Relaxed crystal structures

LaPd3Si2 (C2/m), relaxed in r2SCAN:
{"group": "C2/m", "cell": {"a": 16.473, "b": 4.073, "c": 10.012, "beta": 108.69}, "sites": [["La", "2a", 0, 0, 0], ["La", "4i", 0.153, 0, 0.6949], ["Pd", "2d", 0, 0.5, 0.5], ["Pd", "4i", 0.0457, 0, 0.3355], ["Pd", "4i", 0.2213, 0, 0.3937], ["Pd", "4i", 0.322, 0, 0.038], ["Pd", "4i", 0.3696, 0, 0.7975], ["Si", "4i", 0.201, 0, 0.1301], ["Si", "4i", 0.3635, 0, 0.5557], ["Si", "4i", 0.4702, 0, 0.23]]}

LaPd3Pt2 (P6/mmm), relaxed in r2SCAN:
{"group": "P6/mmm", "cell": {"a": 5.407, "c": 4.402}, "sites": [["La", "1a", 0, 0, 0], ["Pd", "3g", 0.5, 0, 0.5], ["Pt", "2c", "1/3", "2/3", 0]]}

La2Pd4Ga3 (Cmce), relaxed in r2SCAN:
{"group": "Cmce", "cell": {"a": 5.744, "b": 15.9, "c": 7.563}, "sites": [["La", "8f", 0, 0.1096, 0.4195], ["Pd", "8e", 0.25, 0.4336, 0.25], ["Pd", "8f", 0, 0.1824, 0.0169], ["Ga", "4a", 0, 0, 0], ["Ga", "8e", 0.25, 0.2691, 0.25]]}

La2Pd3Cd (Pnma), relaxed in r2SCAN:
{"group": "Pnma", "cell": {"a": 7.501, "b": 4.03, "c": 17.917}, "sites": [["La", "4c", 0.1128, 0.25, 0.2103], ["La", "4c", 0.1517, 0.25, 0.4273], ["Pd", "4c", 0.0903, 0.25, 0.6555], ["Pd", "4c", 0.202, 0.25, 0.8114], ["Pd", "4c", 0.2668, 0.25, 0.0532], ["Cd", "4c", 0.4821, 0.25, 0.5617]]}

La2Pd3Cd (Pmc21), relaxed in r2SCAN:
{"group": "Pmc2_1", "cell": {"a": 4.183, "b": 8.82, "c": 7.329}, "sites": [["La", "2a", 0, 0.4313, 0.02], ["La", "2b", 0.5, 0.0629, 0.8851], ["Pd", "2a", 0, 0.1126, 0.1766], ["Pd", "2b", 0.5, 0.3704, 0.7105], ["Pd", "2b", 0.5, 0.6851, 0.8173], ["Cd", "2a", 0, 0.8002, 0.0526]]}

LaPd2 (Pnma), no spin, relaxed in r2SCAN:
{"group": "Pnma", "cell": {"a": 7.413, "b": 4.177, "c": 8.317}, "sites": [["La", "4c", 0.0438, 0.25, 0.6973], ["Pd", "4c", 0.2417, 0.25, 0.3916], ["Pd", "4c", 0.1187, 0.25, 0.0697]]}

LaPd2In2 (P21/m), relaxed in r2SCAN:
{"group": "P2_1/m", "cell": {"a": 4.896, "b": 4.705, "c": 10.039, "beta": 96.64}, "sites": [["La", "2e", 0.2602, 0.25, 0.2614], ["Pd", "2e", 0.1837, 0.25, 0.8726], ["Pd", "2e", 0.6676, 0.25, 0.5011], ["In", "2e", 0.1923, 0.25, 0.612], ["In", "2e", 0.7163, 0.25, 0.9957]]}

LaPd3Pt2 (Cmmm), relaxed in LDA:
{"group": "Cmmm", "cell": {"a": 5.286, "b": 9.14, "c": 4.371}, "sites": [["La", "2a", 0, 0, 0], ["Pd", "4i", 0, 0.3317, 0], ["Pd", "2c", 0.5, 0, 0.5], ["Pt", "4f", 0.25, 0.25, 0.5]]}
